Relaxed structures from a DFT study of N on O's site in amorphous In-Ga-Zn oxide (In:Ga:Zn = 4:2:3)

They can include metastable forms and reference structures, such as a clean host or a free molecule. Learned potentials proposed many of the starting structures, and made any amorphous part.

A periodic cell (Ga16In32NO95Zn24, charge +1), relaxed in r2SCAN:
168
Lattice="13.0345 0 0 0 13.0345 0 0 0 13.0345" pbc="T T T"
Zn 8.873 0.138 0.012
O 5.096 5.791 0.015
In 12.481 6.374 0.141
O 10.741 7.697 0.299
In 8.169 4.234 0.384
O 0.378 1.204 0.485
O 12.733 4.303 0.541
O 5.866 0.306 0.68
O 7.66 8.534 0.786
O 8.246 11.54 0.916
O 6.298 3.378 0.996
In 3.25 5.627 0.961
Zn 9.046 7.075 0.959
Zn 1.706 8.532 1.289
O 4.847 10.041 1.359
Zn 11.342 9.073 1.537
In 11.924 12.838 1.469
O 3.215 0.792 1.628
O 8.39 1.324 1.576
Ga 6.62 1.659 1.628
O 12.227 10.743 1.599
In 6.246 11.544 1.679
O 12.941 7.691 1.802
Ga 1.479 1.083 1.934
O 11.422 2.288 1.976
O 8.683 5.464 2.085
O 2.927 7.303 2.233
O 1.957 10.102 2.4
Zn 12.788 3.553 2.541
O 3.465 4.269 2.466
Zn 5.277 3.894 2.602
Zn 7.814 8.97 2.7
Zn 9.219 11.332 2.701
O 9.847 9.386 2.802
Zn 3.753 10.468 2.93
O 0.537 12.771 2.909
Ga 0.45 10.879 2.981
In 9.761 1.729 3.053
O 10.48 12.728 3.124
O 1.239 2.407 3.171
O 5.747 1.925 3.258
O 7.407 10.78 3.323
Zn 4.172 0.738 3.365
O 4.948 11.99 3.385
Ga 7.772 5.683 3.655
In 0.002 6.84 3.691
O 7.314 7.518 3.799
O 0.446 4.859 3.887
O 6.239 4.741 4.049
Ga 3.111 7.701 4.015
In 2.466 3.997 4.22
O 8.544 3.013 4.276
O 12.693 10.183 4.528
N 3.968 9.366 4.647
Zn 1.017 1.177 4.733
O 11.355 7.353 4.733
In 10.719 9.336 4.719
Zn 6.132 11.122 4.731
O 1.397 7.825 4.798
O 3.002 0.77 4.899
O 10.942 1.849 4.872
O 3.345 6.074 4.933
O 2.851 10.381 5.045
In 6.531 2.639 5.091
In 11.171 12.809 5.316
O 4.181 3.342 5.387
O 8.508 5.824 5.366
O 9.902 11.122 5.375
Ga 9.953 3.28 5.456
O 11.089 4.721 5.492
Ga 7.567 7.833 5.624
O 1.384 2.97 5.845
Zn 3.435 12.134 5.761
In 5.084 5.307 5.868
Ga 10.238 6.402 5.878
O 0.114 12.981 5.864
In 1.154 9.508 5.966
O 7.009 9.646 5.95
O 7.013 0.947 6.245
O 9.355 8.28 6.183
In 12.975 4.362 6.285
O 5.153 11.473 6.404
O 6.045 7.172 6.518
In 4.971 9.171 6.636
Zn 2.457 6.692 6.703
In 3.134 2.066 6.781
O 6.476 3.911 6.779
In 8.564 10.723 6.888
O 2.863 8.586 7.136
O 10.337 0.147 7.242
O 9.288 3.271 7.184
Zn 8.101 5.053 7.225
O 0.772 5.977 7.233
O 2.895 13.01 7.502
O 0.372 10.485 7.589
In 8.56 1.215 7.67
O 3.898 5.642 7.656
O 9.786 6.131 7.681
In 0.954 12.452 7.722
In 5.73 12.975 7.725
O 4.844 1.905 8.097
O 7.798 12.217 8.23
O 12.233 3.912 8.278
Ga 9.879 7.969 8.327
O 11.727 7.967 8.381
O 9.266 9.762 8.535
Ga 6.072 3.368 8.593
Ga 10.464 3.683 8.626
O 2.288 2.784 8.682
O 5.127 9.281 8.762
Ga 11.203 0.418 8.857
O 7.037 5.15 8.866
O 12.994 0.716 8.981
Zn 2.865 4.644 8.992
Zn 12.838 9.412 9.069
O 7.281 2.051 9.189
Zn 0.425 2.663 9.224
In 5.276 6.307 9.153
In 12.933 6.361 9.157
In 3.031 8.886 9.199
O 10.188 1.887 9.305
O 1.165 8.058 9.694
O 5.155 12.504 9.68
Zn 3.728 1.962 9.811
O 4.747 4.145 9.811
O 2.351 10.766 9.865
O 10.752 12.086 9.946
In 8.812 11.333 9.994
O 9.654 4.326 10.08
O 9.4 7.562 10.091
O 1.398 5.14 10.153
O 3.694 7.139 10.161
Ga 6.133 9.186 10.288
In 8.294 5.836 10.449
O 6.629 7.356 10.437
Ga 3.507 12.071 10.359
Zn 6.399 0.589 10.697
In 8.719 2.482 10.793
O 2.661 0.655 10.924
O 12.346 9.808 10.907
O 7.311 10.367 10.99
Zn 2.058 7.019 11.143
O 8.214 0.354 11.215
O 0.032 2.554 11.209
O 12.111 6.62 11.151
In 10.865 8.362 11.267
O 5.038 1.821 11.398
Zn 0.796 0.705 11.54
O 7.26 3.894 11.495
Zn 1.141 10.352 11.522
Ga 11.471 11.514 11.575
O 5.128 8.958 11.845
O 9.981 10.317 11.83
O 0.191 11.991 11.913
In 5.199 3.889 11.962
In 1.27 4.108 11.981
O 3.91 11.68 12.15
O 8.13 6.174 12.532
O 9.666 2.975 12.632
In 6.294 7.379 12.62
O 2.28 9.168 12.563
O 3.172 3.779 12.658
Zn 8.265 10.045 12.709
O 10.834 0.083 12.757
In 3.977 0.665 12.781
O 1.584 6.213 12.822
Ga 3.953 9.963 12.804
In 11.643 2.475 12.897

A periodic cell (Ga16In32NO95Zn24, charge +1), relaxed in HSE06:
168
Lattice="13.0345 0 0 0 13.0345 0 0 0 13.0345" pbc="T T T"
Zn 8.822 0.102 -0.001
O 5.099 5.786 0.001
In 12.561 6.404 0.154
O 10.771 7.645 0.31
In 8.191 4.193 0.379
O 12.871 4.383 0.508
O 0.154 1.231 0.59
O 5.801 0.331 0.745
O 7.676 8.496 0.744
Zn 9.053 7.031 0.918
O 8.177 11.498 0.881
O 6.313 3.38 1.014
In 3.277 5.616 0.98
In 11.954 12.634 1.333
Zn 1.74 8.532 1.355
O 4.88 10.032 1.363
O 3.102 0.846 1.607
O 8.377 1.292 1.579
Zn 11.338 9.009 1.556
O 12.314 10.613 1.606
Ga 6.619 1.668 1.656
In 6.228 11.566 1.688
O 12.983 7.663 1.829
Ga 1.366 1.107 1.965
O 11.202 2.824 2.013
O 8.653 5.446 2.056
O 2.98 7.299 2.258
O 1.998 10.111 2.419
O 3.453 4.272 2.491
Zn 5.267 3.879 2.623
Zn 7.81 9.001 2.648
Zn 12.725 3.634 2.732
Zn 9.201 11.379 2.657
O 9.84 9.431 2.763
Zn 3.797 10.436 2.945
O 0.498 12.729 2.869
In 9.79 1.754 3.001
Ga 0.485 10.858 3.014
O 10.517 12.762 3.019
O 1.168 2.427 3.208
Zn 4.129 0.747 3.319
O 5.734 1.925 3.278
O 7.405 10.81 3.313
O 4.929 12.005 3.378
Ga 7.746 5.694 3.616
In 0.019 6.866 3.728
O 7.294 7.526 3.72
O 0.486 4.912 3.984
Ga 3.128 7.701 4.044
O 6.239 4.737 4.051
O 8.55 2.963 4.282
In 2.476 4.012 4.253
O 12.712 10.16 4.544
O 11.36 7.382 4.703
N 3.942 9.384 4.68
In 10.715 9.369 4.662
Zn 6.127 11.158 4.728
Zn 1.02 1.23 4.79
O 10.962 1.862 4.822
O 1.414 7.841 4.814
O 2.995 0.788 4.887
O 3.355 6.08 4.96
In 6.562 2.635 5.092
O 2.856 10.369 5.072
O 8.497 5.828 5.316
O 9.924 11.161 5.348
In 11.161 12.851 5.287
Ga 9.967 3.286 5.433
O 4.174 3.359 5.404
O 11.082 4.746 5.502
Ga 7.545 7.86 5.532
Ga 10.203 6.447 5.813
Zn 3.43 12.15 5.756
O 0.092 12.991 5.848
O 1.396 3.009 5.872
In 5.097 5.307 5.873
O 6.982 9.665 5.917
O 9.321 8.343 5.998
In 1.164 9.511 5.986
O 7.022 0.946 6.25
In 12.966 4.387 6.325
O 6.038 7.191 6.427
O 5.146 11.495 6.404
In 4.983 9.164 6.621
Zn 2.467 6.668 6.723
In 3.151 2.063 6.778
O 6.479 3.908 6.769
In 8.587 10.654 6.825
O 2.862 8.572 7.13
O 10.368 0.186 7.221
O 9.289 3.258 7.159
Zn 8.104 5.064 7.204
O 0.766 5.993 7.284
O 2.852 13.02 7.473
O 9.733 6.236 7.61
O 0.433 10.505 7.614
In 8.569 1.189 7.656
O 3.924 5.633 7.675
In 0.917 12.502 7.7
In 5.761 12.964 7.721
O 4.861 1.884 8.081
O 12.206 3.735 8.191
O 7.834 12.161 8.179
Ga 9.914 7.928 8.408
O 11.754 7.974 8.503
O 9.25 9.683 8.477
Ga 6.083 3.347 8.577
Ga 10.466 3.585 8.609
O 2.322 2.723 8.678
O 5.127 9.286 8.74
Ga 11.201 0.393 8.86
O 7.035 5.144 8.857
O 12.988 0.692 9.04
Zn 2.875 4.595 8.973
Zn 12.855 9.461 9.101
O 7.288 2.032 9.165
In 5.253 6.243 9.222
In 0.033 6.444 9.247
In 3.05 8.9 9.156
O 10.151 1.828 9.306
Zn 0.456 2.718 9.277
O 5.128 12.534 9.665
Zn 3.729 1.896 9.804
O 4.769 4.13 9.82
O 1.209 8.137 9.79
O 2.393 10.736 9.939
In 8.813 11.242 9.927
O 10.737 12.021 9.897
O 9.646 4.29 10.027
O 1.306 4.947 10.035
O 3.666 7.145 10.142
O 9.417 7.506 10.143
Ga 6.114 9.147 10.272
In 8.296 5.788 10.438
O 6.62 7.329 10.437
Ga 3.516 12.069 10.397
Zn 6.38 0.599 10.695
In 8.72 2.451 10.789
O 7.282 10.354 10.93
O 2.631 0.622 10.975
O 12.355 9.816 10.954
O 8.181 0.373 11.22
O 12.174 6.638 11.187
O 0.06 2.57 11.277
In 10.895 8.322 11.283
O 5.003 1.805 11.415
Zn 2.22 7.407 11.376
Zn 0.718 0.714 11.527
O 7.263 3.839 11.506
Zn 1.142 10.401 11.549
Ga 11.419 11.466 11.554
O 9.937 10.219 11.739
O 5.127 8.922 11.844
In 1.328 4.177 11.945
In 5.209 3.865 11.974
O 0.144 12.005 12
O 3.945 11.683 12.181
O 8.128 6.117 12.506
O 9.696 2.956 12.601
In 6.316 7.345 12.612
O 2.308 9.162 12.584
O 3.194 3.8 12.665
Zn 8.237 10.025 12.658
In 3.94 0.673 12.807
O 1.669 6.266 12.804
Ga 4.001 9.967 12.81
O 10.731 12.858 12.755
In 11.687 2.687 12.996

A periodic cell (Ga16In32NO95Zn24, net moment 1 μB), relaxed in r2SCAN:
168
Lattice="13.0345 0 0 0 13.0345 0 0 0 13.0345" pbc="T T T"
Zn 8.831 0.068 0.013
In 12.54 6.417 0.129
O 10.776 7.719 0.306
In 8.21 4.215 0.39
O 12.862 4.383 0.506
O 0.158 1.213 0.595
O 5.795 0.309 0.732
O 7.651 8.502 0.792
In 3.235 5.542 0.915
Zn 9.079 7.082 0.949
O 8.158 11.49 0.915
O 6.328 3.372 0.994
Zn 1.702 8.554 1.353
O 4.85 9.982 1.446
In 12.024 12.552 1.376
O 3.107 0.894 1.624
O 8.383 1.277 1.556
Ga 6.622 1.649 1.635
Zn 11.409 9.057 1.585
In 6.178 11.533 1.716
O 12.989 7.65 1.818
O 12.456 10.594 1.762
Ga 1.368 1.154 1.978
O 11.179 2.869 2.047
O 8.661 5.487 2.073
O 2.908 7.205 2.169
O 2.09 10.178 2.238
O 3.476 4.209 2.448
Zn 5.304 3.894 2.602
Zn 7.794 9.003 2.693
Zn 9.203 11.359 2.683
Zn 12.686 3.7 2.768
O 9.833 9.402 2.761
In 9.785 1.722 3.001
O 10.525 12.733 3.025
O 0.525 12.802 2.953
O 1.132 2.476 3.213
Zn 3.75 10.354 3.183
Ga 0.746 10.928 3.231
Zn 4.13 0.741 3.32
O 5.734 1.918 3.25
O 7.403 10.813 3.349
O 4.908 11.994 3.426
Ga 7.773 5.711 3.65
In 0.095 6.932 3.754
O 7.357 7.55 3.823
Ga 3.27 7.519 3.93
O 6.239 4.775 4.038
O 0.505 4.945 4.004
In 2.506 3.95 4.229
O 8.507 2.93 4.281
N 4.377 8.962 4.481
O 12.663 10.078 4.551
O 11.36 7.326 4.691
In 10.709 9.32 4.678
O 2.18 10.989 4.739
Zn 1.007 1.2 4.769
O 10.93 1.816 4.837
O 1.584 7.896 4.752
Zn 6.152 11.178 4.76
O 3 0.917 4.876
O 3.343 5.945 4.927
In 6.503 2.597 5.103
O 9.88 11.132 5.299
In 11.163 12.801 5.281
Ga 9.933 3.242 5.427
O 4.26 3.329 5.403
O 11.087 4.672 5.446
O 8.528 5.798 5.351
Ga 7.603 7.859 5.644
Zn 3.31 12.189 5.668
Ga 10.263 6.361 5.835
O 0.053 0.047 5.935
O 1.428 3.02 5.879
In 5.124 5.297 5.885
In 1.221 9.611 5.93
O 7.054 9.678 5.988
O 6.954 0.875 6.247
O 9.396 8.268 6.177
In 12.989 4.401 6.277
O 5.012 11.421 6.348
Zn 2.446 6.721 6.629
O 6.123 7.143 6.57
In 5.025 9.143 6.588
In 3.167 2.089 6.789
O 6.508 3.888 6.787
In 8.622 10.775 6.886
O 2.906 8.667 7.027
O 10.287 0.068 7.233
O 9.27 3.227 7.158
Zn 8.127 5.046 7.218
O 0.736 6.073 7.202
O 2.92 0.005 7.479
O 3.889 5.682 7.631
O 9.836 6.116 7.646
O 0.447 10.513 7.633
In 8.515 1.175 7.67
In 0.972 12.499 7.726
In 5.63 12.906 7.703
O 4.868 1.887 8.117
O 12.213 3.772 8.164
O 7.74 12.19 8.24
Ga 9.892 7.954 8.3
O 11.731 8.012 8.473
O 9.275 9.753 8.516
Ga 6.085 3.358 8.597
Ga 10.465 3.626 8.586
O 2.328 2.749 8.692
O 5.125 9.263 8.743
Ga 11.202 0.382 8.831
O 7.053 5.155 8.857
O 12.991 0.702 9.045
Zn 2.885 4.647 8.97
In 5.286 6.321 9.134
In 3.023 8.919 9.103
Zn 12.833 9.487 9.096
O 7.287 2.046 9.207
In 13.018 6.45 9.194
O 10.162 1.834 9.269
Zn 0.449 2.738 9.251
O 1.187 8.141 9.745
O 5.116 12.491 9.693
Zn 3.715 1.912 9.818
O 4.768 4.173 9.794
O 2.36 10.754 9.92
O 10.735 12.051 9.927
O 9.672 4.289 10.046
O 1.261 4.938 9.965
In 8.781 11.288 9.992
O 3.637 7.131 10.073
O 9.378 7.53 10.054
Ga 6.071 9.165 10.314
In 8.305 5.799 10.445
Ga 3.5 12.054 10.439
O 6.606 7.345 10.462
Zn 6.392 0.587 10.666
In 8.751 2.445 10.791
O 2.621 0.631 10.977
O 12.339 9.819 10.959
O 7.24 10.365 10.989
O 8.196 0.329 11.214
O 12.118 6.629 11.15
In 10.845 8.333 11.24
O 0.03 2.554 11.253
Zn 2.225 7.424 11.337
O 5.022 1.802 11.394
Zn 0.698 0.71 11.502
O 7.292 3.869 11.497
Zn 1.133 10.39 11.559
Ga 11.416 11.473 11.569
O 9.905 10.239 11.75
In 5.226 3.872 11.938
In 1.288 4.175 11.892
O 5.066 8.917 11.878
O 0.154 11.999 12.013
O 3.892 11.67 12.231
O 8.165 6.157 12.523
O 2.28 9.126 12.549
O 9.695 2.933 12.62
O 3.176 3.756 12.598
In 6.3 7.351 12.635
O 1.643 6.235 12.714
Zn 8.22 10.018 12.697
In 3.928 0.694 12.812
O 10.746 12.835 12.81
Ga 3.952 9.956 12.905
In 11.69 2.656 13.031
O 5.098 5.759 13.029

A periodic cell (Ga16In32NO95Zn24, net moment 1 μB), relaxed in HSE06:
168
Lattice="13.0345 0 0 0 13.0345 0 0 0 13.0345" pbc="T T T"
Zn 8.816 0.059 0.015
In 11.701 2.728 0.022
In 12.573 6.439 0.12
O 10.795 7.706 0.307
In 8.203 4.208 0.38
O 12.862 4.42 0.394
O 0.093 1.227 0.62
O 5.771 0.318 0.784
O 7.665 8.482 0.768
In 3.249 5.544 0.92
Zn 9.088 7.059 0.921
O 8.126 11.48 0.906
O 6.331 3.376 1.01
Zn 1.731 8.531 1.353
O 4.841 10.002 1.448
In 12.002 12.54 1.381
O 3.069 0.913 1.603
O 8.378 1.285 1.562
Zn 11.417 9.04 1.601
Ga 6.622 1.661 1.653
In 6.167 11.535 1.728
O 13.003 7.631 1.83
O 12.438 10.597 1.774
Ga 1.333 1.163 1.978
O 11.152 2.946 2.068
O 8.642 5.472 2.053
O 2.947 7.201 2.181
O 2.07 10.153 2.259
O 3.464 4.225 2.467
Zn 5.291 3.89 2.619
Zn 7.801 9.004 2.666
Zn 9.191 11.365 2.668
O 9.835 9.418 2.759
O 0.514 12.792 2.93
In 9.777 1.748 2.988
Zn 12.604 3.632 2.99
O 10.5 12.761 3.027
O 1.119 2.467 3.235
Zn 3.732 10.365 3.176
Ga 0.729 10.92 3.227
Zn 4.119 0.745 3.296
O 5.732 1.924 3.268
O 7.394 10.81 3.341
O 4.897 11.997 3.428
Ga 7.767 5.705 3.635
In 0.101 6.929 3.764
O 7.366 7.54 3.792
Ga 3.277 7.517 3.942
O 6.24 4.772 4.046
O 0.506 4.949 4.059
In 2.504 3.958 4.247
O 8.506 2.894 4.303
N 4.371 8.971 4.499
O 12.676 10.028 4.537
O 11.364 7.324 4.67
In 10.715 9.325 4.662
O 2.162 11.007 4.746
Zn 1.03 1.179 4.777
O 10.949 1.86 4.806
O 1.59 7.877 4.764
Zn 6.127 11.167 4.751
O 3.012 0.925 4.872
O 3.358 5.949 4.943
In 6.502 2.603 5.112
O 8.556 5.739 5.311
O 9.914 11.139 5.32
In 11.128 12.848 5.27
O 4.249 3.341 5.42
Ga 9.929 3.261 5.434
O 11.107 4.674 5.485
Ga 7.591 7.887 5.598
Zn 3.314 12.195 5.668
Ga 10.249 6.376 5.803
O 0.019 0.038 5.902
O 1.429 3.026 5.891
In 5.13 5.3 5.891
In 1.236 9.607 5.912
O 7.039 9.693 5.974
O 9.377 8.28 6.079
O 6.948 0.895 6.267
In 12.998 4.4 6.33
O 5.011 11.434 6.36
O 6.135 7.151 6.519
Zn 2.461 6.723 6.639
In 5.032 9.138 6.597
In 3.163 2.085 6.789
O 6.502 3.89 6.789
In 8.622 10.75 6.855
O 2.919 8.67 7.027
O 10.277 0.12 7.217
O 9.279 3.223 7.165
Zn 8.12 5.058 7.208
O 0.768 6.049 7.243
O 2.869 0.022 7.459
O 3.913 5.686 7.649
O 9.794 6.169 7.611
O 0.477 10.505 7.615
In 8.504 1.179 7.675
In 0.937 12.496 7.676
In 5.648 12.906 7.7
O 4.861 1.881 8.111
O 12.214 3.739 8.188
O 7.766 12.165 8.217
Ga 9.913 7.933 8.324
O 11.749 7.997 8.463
O 9.278 9.715 8.468
Ga 6.083 3.35 8.592
Ga 10.469 3.585 8.599
O 2.321 2.739 8.698
O 5.132 9.305 8.735
Ga 11.174 0.371 8.829
Zn 2.877 4.621 8.942
O 7.047 5.155 8.86
O 12.961 0.671 9.003
In 3.037 8.943 9.089
Zn 12.84 9.484 9.077
O 7.286 2.046 9.2
In 5.27 6.274 9.19
In 0.025 6.481 9.213
O 10.151 1.821 9.292
Zn 0.44 2.667 9.257
O 1.215 8.166 9.74
O 5.106 12.525 9.677
Zn 3.711 1.887 9.819
O 4.773 4.161 9.803
O 2.387 10.75 9.936
In 8.793 11.218 9.947
O 10.707 12.038 9.917
O 9.657 4.282 10.03
O 1.312 5.003 9.988
O 3.683 7.203 10.086
O 9.406 7.514 10.071
Ga 6.063 9.146 10.306
In 8.311 5.796 10.431
Ga 3.513 12.055 10.446
O 6.609 7.336 10.457
Zn 6.387 0.61 10.663
In 8.747 2.448 10.805
O 12.333 9.823 10.94
O 7.248 10.351 10.947
O 2.624 0.615 11.002
O 8.178 0.383 11.241
O 12.156 6.67 11.15
O 0.067 2.546 11.257
Zn 2.248 7.432 11.335
In 10.86 8.329 11.254
O 5.005 1.801 11.417
O 7.281 3.846 11.508
Zn 1.131 10.389 11.546
Zn 0.702 0.71 11.555
Ga 11.403 11.459 11.56
O 9.895 10.209 11.717
In 1.305 4.194 11.874
O 5.113 8.923 11.902
In 5.221 3.862 11.952
O 0.138 11.995 12.009
O 3.936 11.67 12.225
O 8.164 6.135 12.5
O 9.712 2.956 12.621
O 3.178 3.788 12.6
In 6.315 7.333 12.626
O 2.298 9.144 12.552
O 1.674 6.266 12.734
Zn 8.206 10.021 12.675
In 3.935 0.675 12.822
O 10.719 12.749 12.832
Ga 3.97 9.955 12.897
O 5.105 5.759 13.023

A periodic cell (Ga16In32NO95Zn24, charge -1), relaxed in r2SCAN:
168
Lattice="13.0345 0 0 0 13.0345 0 0 0 13.0345" pbc="T T T"
In 11.692 2.732 0.071
In 12.532 6.462 0.058
O 12.838 4.442 0.33
O 10.753 7.725 0.298
In 8.261 4.362 0.363
O 0.054 1.192 0.609
O 5.746 0.385 0.729
In 3.215 5.527 0.878
O 8.107 11.472 0.923
O 6.39 3.453 0.974
O 7.408 8.516 0.969
Zn 8.999 7.335 1.15
Zn 1.748 8.543 1.325
O 4.916 9.977 1.445
In 11.947 12.502 1.41
O 8.361 1.239 1.498
Zn 11.509 9.046 1.549
O 3.011 0.951 1.602
Ga 6.633 1.723 1.59
O 12.579 10.579 1.647
In 6.151 11.62 1.724
O 0.002 7.63 1.79
Ga 1.268 1.179 1.99
O 11.135 2.893 2.129
O 8.675 5.577 2.067
O 2.957 7.197 2.128
O 2.17 10.165 2.222
O 3.495 4.172 2.4
Zn 5.346 3.968 2.577
O 9.972 9.268 2.71
Zn 9.103 11.033 2.661
In 9.749 1.593 2.958
Zn 6.426 8.875 2.977
O 10.427 12.578 3.008
O 0.478 12.782 2.954
O 5.714 1.959 3.199
Zn 12.449 3.615 3.245
Ga 0.787 10.908 3.165
Zn 4.088 0.805 3.261
O 1.042 2.465 3.265
Zn 3.759 10.353 3.289
O 7.272 10.727 3.358
O 4.87 12.064 3.421
Ga 7.854 5.747 3.684
In 0.206 6.946 3.732
Ga 3.448 7.571 3.865
O 7.604 7.583 3.944
O 6.282 4.839 4.01
O 0.579 4.963 4.06
O 8.459 2.768 4.226
In 2.521 3.941 4.188
N 4.76 8.871 4.238
O 12.713 9.983 4.459
In 10.75 9.194 4.628
O 11.459 7.238 4.749
O 1.715 7.915 4.696
O 2.196 11.012 4.708
Zn 1.009 1.168 4.795
O 10.897 1.722 4.783
O 3.414 5.96 4.847
Zn 6.185 11.348 4.782
O 2.998 0.943 4.854
In 6.481 2.541 5.079
O 11.242 4.471 5.245
In 11.151 12.716 5.223
Ga 9.887 3.199 5.335
O 8.744 5.455 5.28
O 9.952 10.976 5.304
O 4.277 3.323 5.365
Zn 3.314 12.226 5.638
Ga 7.646 7.987 5.743
In 5.159 5.296 5.828
Ga 10.388 6.166 5.818
O 0.026 0.001 5.917
O 1.464 3.008 5.877
In 1.25 9.603 5.877
O 7.165 9.759 6.117
O 6.938 0.819 6.242
In 0.025 4.397 6.333
O 9.444 7.994 6.343
O 5.011 11.442 6.324
In 5.043 9.167 6.423
Zn 2.49 6.732 6.525
O 6.195 7.132 6.604
In 3.179 2.114 6.79
O 6.499 3.851 6.752
O 2.963 8.69 6.949
In 8.714 10.986 6.946
O 9.267 3.163 7.072
Zn 8.138 4.987 7.132
O 0.791 6.108 7.18
O 10.196 12.962 7.199
O 2.911 0.023 7.453
O 3.916 5.683 7.553
O 10.113 5.708 7.611
O 0.498 10.486 7.604
In 8.503 1.225 7.694
In 0.969 12.482 7.706
In 5.607 12.905 7.728
O 4.865 1.898 8.119
O 12.234 3.718 8.143
Ga 9.95 8.09 8.224
O 11.778 8.036 8.309
O 7.696 12.258 8.322
Ga 10.443 3.913 8.433
O 9.352 9.865 8.521
Ga 6.079 3.396 8.58
O 2.325 2.789 8.701
O 5.152 9.227 8.666
Ga 11.137 0.378 8.803
O 7.103 5.196 8.772
O 12.938 0.674 8.977
Zn 2.919 4.716 8.964
In 5.348 6.426 8.973
In 3.038 8.946 9.026
Zn 12.81 9.504 9.072
O 10.112 1.847 9.173
O 7.267 2.103 9.234
Zn 0.423 2.671 9.233
In 0.007 6.517 9.161
O 1.205 8.207 9.732
O 5.104 12.519 9.722
Zn 3.694 1.938 9.821
O 4.802 4.241 9.751
O 1.29 5.032 9.932
O 9.405 7.504 9.883
O 2.391 10.766 9.902
O 9.693 4.308 10.029
O 3.644 7.123 9.951
O 10.685 12.079 9.952
In 8.731 11.32 10.062
Ga 6.034 9.171 10.281
In 8.301 5.815 10.425
O 6.607 7.359 10.428
Ga 3.5 12.062 10.484
Zn 6.391 0.668 10.648
In 8.816 2.491 10.767
O 12.268 9.799 10.925
O 2.612 0.644 10.988
O 7.199 10.338 11.021
O 12.084 6.696 11.079
O 8.186 0.363 11.216
O 0.056 2.534 11.228
In 10.736 8.325 11.25
Zn 2.306 7.439 11.292
O 5.01 1.86 11.384
Zn 0.666 0.71 11.523
O 7.332 3.968 11.477
Zn 1.111 10.354 11.507
Ga 11.395 11.445 11.557
In 1.278 4.201 11.817
O 5.004 8.905 11.831
O 9.818 10.209 11.776
In 5.246 3.933 11.889
O 0.149 11.981 11.92
O 3.894 11.7 12.278
O 3.172 3.775 12.535
O 8.244 6.319 12.506
O 2.289 9.145 12.525
O 9.705 2.99 12.632
In 6.3 7.366 12.607
O 1.657 6.279 12.666
In 3.889 0.764 12.809
Zn 8.117 9.95 12.78
O 10.712 12.739 12.82
Ga 3.962 9.969 12.917
Zn 8.807 0.014 13.033
O 5.088 5.778 12.999
